Relaxed structures: Sc2Rh5B2Si

In Sc2Rh5B2Si, one Si atom in 4 was replaced by Ge, Sb or Bi. All runs used one cell of 40 atoms, in which the atoms and the lattice relaxed.

Sc2Rh5B2Si (P4/mbm), relaxed in r2SCAN+SOC:
{"group": "P4/mbm", "cell": {"a": 9.105, "c": 3.105}, "sites": [["B", "4g", 0.124, 0.376, 0], ["Rh", "2c", 0, 0.5, 0.5], ["Rh", "8j", 0.071, 0.2123, 0.5], ["Sc", "4g", 0.1745, 0.6745, 0], ["Si", "2a", 0, 0, 0]]}

Sc2Rh5B2Si (P4/mbm), relaxed in HISS:
{"group": "P4/mbm", "cell": {"a": 9.059, "c": 3.076}, "sites": [["B", "4g", 0.124, 0.376, 0], ["Rh", "2c", 0, 0.5, 0.5], ["Rh", "8j", 0.071, 0.2122, 0.5], ["Sc", "4g", 0.1745, 0.6745, 0], ["Si", "2a", 0, 0, 0]]}

Ge substituting for Si in Sc2Rh5B2Si (P4/mbm), 1 in 4, relaxed in r2SCAN:
{"group": "P4/m", "cell": {"a": 9.111, "c": 6.234}, "sites": [["B", "4j", 0.1236, 0.375, 0], ["B", "4k", 0.1247, 0.3771, 0.5], ["Ge", "1a", 0, 0, 0], ["Rh", "4i", 0, 0.5, 0.2489], ["Rh", "8l", 0.072, 0.2138, 0.2558], ["Rh", "8l", 0.2878, 0.4296, 0.2487], ["Sc", "4j", 0.1738, 0.6757, 0], ["Sc", "4k", 0.1763, 0.6722, 0.5], ["Si", "1b", 0, 0, 0.5], ["Si", "1c", 0.5, 0.5, 0], ["Si", "1d", 0.5, 0.5, 0.5]]}

Ge substituting for Si in Sc2Rh5B2Si (P4/mbm), 1 in 4, relaxed in PBEsol:
{"group": "P4/m", "cell": {"a": 9.066, "c": 6.199}, "sites": [["B", "4j", 0.1234, 0.375, 0], ["B", "4k", 0.1247, 0.3775, 0.5], ["Ge", "1a", 0, 0, 0], ["Rh", "4i", 0, 0.5, 0.2489], ["Rh", "8l", 0.0717, 0.2138, 0.2556], ["Rh", "8l", 0.2878, 0.4298, 0.2487], ["Sc", "4j", 0.1738, 0.6758, 0], ["Sc", "4k", 0.1762, 0.6725, 0.5], ["Si", "1b", 0, 0, 0.5], ["Si", "1c", 0.5, 0.5, 0], ["Si", "1d", 0.5, 0.5, 0.5]]}

Ge substituting for Si in Sc2Rh5B2Si (P4/mbm), 1 in 4, relaxed in r2SCAN+SOC:
{"group": "P4/m", "cell": {"a": 9.111, "c": 6.235}, "sites": [["B", "4j", 0.1235, 0.3751, 0], ["B", "4k", 0.1246, 0.3772, 0.5], ["Ge", "1a", 0, 0, 0], ["Rh", "4i", 0, 0.5, 0.2489], ["Rh", "8l", 0.072, 0.2138, 0.2558], ["Rh", "8l", 0.2878, 0.4296, 0.2487], ["Sc", "4j", 0.1738, 0.6757, 0], ["Sc", "4k", 0.1763, 0.6721, 0.5], ["Si", "1b", 0, 0, 0.5], ["Si", "1c", 0.5, 0.5, 0], ["Si", "1d", 0.5, 0.5, 0.5]]}

Ge substituting for Si in Sc2Rh5B2Si (P4/mbm), 1 in 4, relaxed in HSE06:
{"group": "P4/m", "cell": {"a": 9.086, "c": 6.202}, "sites": [["B", "4j", 0.1237, 0.3754, 0], ["B", "4k", 0.1245, 0.377, 0.5], ["Ge", "1a", 0, 0, 0], ["Rh", "4i", 0, 0.5, 0.2491], ["Rh", "8l", 0.072, 0.2137, 0.2552], ["Rh", "8l", 0.2878, 0.4296, 0.2489], ["Sc", "4j", 0.1739, 0.6755, 0], ["Sc", "4k", 0.1762, 0.6723, 0.5], ["Si", "1b", 0, 0, 0.5], ["Si", "1c", 0.5, 0.5, 0], ["Si", "1d", 0.5, 0.5, 0.5]]}

Ge substituting for Si in Sc2Rh5B2Si (P4/mbm), 1 in 4, relaxed in HISS:
{"group": "P4/m", "cell": {"a": 9.061, "c": 6.179}, "sites": [["B", "4j", 0.1237, 0.3755, 0], ["B", "4k", 0.1243, 0.3769, 0.5], ["Ge", "1a", 0, 0, 0], ["Rh", "4i", 0, 0.5, 0.2491], ["Rh", "8l", 0.072, 0.2135, 0.2551], ["Rh", "8l", 0.2879, 0.4295, 0.249], ["Sc", "4j", 0.174, 0.6754, 0], ["Sc", "4k", 0.1762, 0.6723, 0.5], ["Si", "1b", 0, 0, 0.5], ["Si", "1c", 0.5, 0.5, 0], ["Si", "1d", 0.5, 0.5, 0.5]]}

Sb substituting for Si in Sc2Rh5B2Si (P4/mbm), 1 in 4, relaxed in r2SCAN:
{"group": "P4/m", "cell": {"a": 9.12, "c": 6.306}, "sites": [["B", "4j", 0.1226, 0.3737, 0], ["B", "4k", 0.127, 0.3817, 0.5], ["Rh", "4i", 0, 0.5, 0.2476], ["Rh", "8l", 0.0737, 0.2166, 0.2661], ["Rh", "8l", 0.288, 0.4306, 0.246], ["Sb", "1a", 0, 0, 0], ["Sc", "4j", 0.1736, 0.6759, 0], ["Sc", "4k", 0.1794, 0.6691, 0.5], ["Si", "1b", 0, 0, 0.5], ["Si", "1c", 0.5, 0.5, 0], ["Si", "1d", 0.5, 0.5, 0.5]]}

Sb substituting for Si in Sc2Rh5B2Si (P4/mbm), 1 in 4, relaxed in PBEsol:
{"group": "P4/m", "cell": {"a": 9.073, "c": 6.271}, "sites": [["B", "4j", 0.1222, 0.3734, 0], ["B", "4k", 0.1272, 0.3825, 0.5], ["Rh", "4i", 0, 0.5, 0.2475], ["Rh", "8l", 0.0734, 0.2166, 0.2661], ["Rh", "8l", 0.288, 0.4308, 0.2457], ["Sb", "1a", 0, 0, 0], ["Sc", "4j", 0.1733, 0.6763, 0], ["Sc", "4k", 0.1794, 0.6693, 0.5], ["Si", "1b", 0, 0, 0.5], ["Si", "1c", 0.5, 0.5, 0], ["Si", "1d", 0.5, 0.5, 0.5]]}

Sb substituting for Si in Sc2Rh5B2Si (P4/mbm), 1 in 4, relaxed in r2SCAN+SOC:
{"group": "P4/m", "cell": {"a": 9.119, "c": 6.307}, "sites": [["B", "4j", 0.1226, 0.3737, 0], ["B", "4k", 0.127, 0.3817, 0.5], ["Rh", "4i", 0, 0.5, 0.2476], ["Rh", "8l", 0.0737, 0.2166, 0.266], ["Rh", "8l", 0.288, 0.4306, 0.246], ["Sb", "1a", 0, 0, 0], ["Sc", "4j", 0.1735, 0.676, 0], ["Sc", "4k", 0.1794, 0.6691, 0.5], ["Si", "1b", 0, 0, 0.5], ["Si", "1c", 0.5, 0.5, 0], ["Si", "1d", 0.5, 0.5, 0.5]]}

Sb substituting for Si in Sc2Rh5B2Si (P4/mbm), 1 in 4, relaxed in HSE06:
{"group": "P4/m", "cell": {"a": 9.093, "c": 6.272}, "sites": [["B", "4j", 0.1227, 0.3743, 0], ["B", "4k", 0.1265, 0.3811, 0.5], ["Rh", "4i", 0, 0.5, 0.2481], ["Rh", "8l", 0.0737, 0.2163, 0.2651], ["Rh", "8l", 0.2881, 0.4305, 0.2469], ["Sb", "1a", 0, 0, 0], ["Sc", "4j", 0.1738, 0.6756, 0], ["Sc", "4k", 0.1789, 0.6695, 0.5], ["Si", "1b", 0, 0, 0.5], ["Si", "1c", 0.5, 0.5, 0], ["Si", "1d", 0.5, 0.5, 0.5]]}

Sb substituting for Si in Sc2Rh5B2Si (P4/mbm), 1 in 4, relaxed in HISS:
{"group": "P4/m", "cell": {"a": 9.068, "c": 6.25}, "sites": [["B", "4j", 0.1228, 0.3744, 0], ["B", "4k", 0.1263, 0.3808, 0.5], ["Rh", "4i", 0, 0.5, 0.2483], ["Rh", "8l", 0.0737, 0.2161, 0.2647], ["Rh", "8l", 0.2882, 0.4304, 0.2472], ["Sb", "1a", 0, 0, 0], ["Sc", "4j", 0.1741, 0.6753, 0], ["Sc", "4k", 0.1787, 0.6696, 0.5], ["Si", "1b", 0, 0, 0.5], ["Si", "1c", 0.5, 0.5, 0], ["Si", "1d", 0.5, 0.5, 0.5]]}

Bi substituting for Si in Sc2Rh5B2Si (P4/mbm), 1 in 4, relaxed in r2SCAN:
{"group": "P4/m", "cell": {"a": 9.132, "c": 6.335}, "sites": [["B", "4j", 0.122, 0.3726, 0], ["B", "4k", 0.1275, 0.383, 0.5], ["Bi", "1a", 0, 0, 0], ["Rh", "4i", 0, 0.5, 0.246], ["Rh", "8l", 0.075, 0.2184, 0.2707], ["Rh", "8l", 0.2882, 0.4314, 0.2452], ["Sc", "4j", 0.1746, 0.6752, 0], ["Sc", "4k", 0.1803, 0.6678, 0.5], ["Si", "1b", 0, 0, 0.5], ["Si", "1c", 0.5, 0.5, 0], ["Si", "1d", 0.5, 0.5, 0.5]]}

Bi substituting for Si in Sc2Rh5B2Si (P4/mbm), 1 in 4, relaxed in PBEsol:
{"group": "P4/m", "cell": {"a": 9.085, "c": 6.3}, "sites": [["B", "4j", 0.1217, 0.3723, 0], ["B", "4k", 0.1278, 0.3841, 0.5], ["Bi", "1a", 0, 0, 0], ["Rh", "4i", 0, 0.5, 0.246], ["Rh", "8l", 0.0746, 0.2184, 0.2707], ["Rh", "8l", 0.2882, 0.4315, 0.2447], ["Sc", "4j", 0.174, 0.6758, 0], ["Sc", "4k", 0.1803, 0.6681, 0.5], ["Si", "1b", 0, 0, 0.5], ["Si", "1c", 0.5, 0.5, 0], ["Si", "1d", 0.5, 0.5, 0.5]]}

Bi substituting for Si in Sc2Rh5B2Si (P4/mbm), 1 in 4, relaxed in r2SCAN+SOC:
{"group": "P4/m", "cell": {"a": 9.13, "c": 6.337}, "sites": [["B", "4j", 0.122, 0.3726, 0], ["B", "4k", 0.1274, 0.3829, 0.5], ["Bi", "1a", 0, 0, 0], ["Rh", "4i", 0, 0.5, 0.2459], ["Rh", "8l", 0.0749, 0.2183, 0.2709], ["Rh", "8l", 0.2882, 0.4313, 0.2451], ["Sc", "4j", 0.1746, 0.6752, 0], ["Sc", "4k", 0.1804, 0.6676, 0.5], ["Si", "1b", 0, 0, 0.5], ["Si", "1c", 0.5, 0.5, 0], ["Si", "1d", 0.5, 0.5, 0.5]]}

Bi substituting for Si in Sc2Rh5B2Si (P4/mbm), 1 in 4, relaxed in HSE06:
{"group": "P4/m", "cell": {"a": 9.106, "c": 6.299}, "sites": [["B", "4j", 0.1222, 0.3734, 0], ["B", "4k", 0.1269, 0.3823, 0.5], ["Bi", "1a", 0, 0, 0], ["Rh", "4i", 0, 0.5, 0.2468], ["Rh", "8l", 0.0749, 0.218, 0.2695], ["Rh", "8l", 0.2883, 0.4312, 0.2461], ["Sc", "4j", 0.1747, 0.6749, 0], ["Sc", "4k", 0.1797, 0.6683, 0.5], ["Si", "1b", 0, 0, 0.5], ["Si", "1c", 0.5, 0.5, 0], ["Si", "1d", 0.5, 0.5, 0.5]]}

Bi substituting for Si in Sc2Rh5B2Si (P4/mbm), 1 in 4, relaxed in HISS:
{"group": "P4/m", "cell": {"a": 9.079, "c": 6.277}, "sites": [["B", "4j", 0.1221, 0.3735, 0], ["B", "4k", 0.1268, 0.3819, 0.5], ["Bi", "1a", 0, 0, 0], ["Rh", "4i", 0, 0.5, 0.2471], ["Rh", "8l", 0.0749, 0.2177, 0.2693], ["Rh", "8l", 0.2884, 0.4311, 0.2464], ["Sc", "4j", 0.175, 0.6745, 0], ["Sc", "4k", 0.1796, 0.6683, 0.5], ["Si", "1b", 0, 0, 0.5], ["Si", "1c", 0.5, 0.5, 0], ["Si", "1d", 0.5, 0.5, 0.5]]}
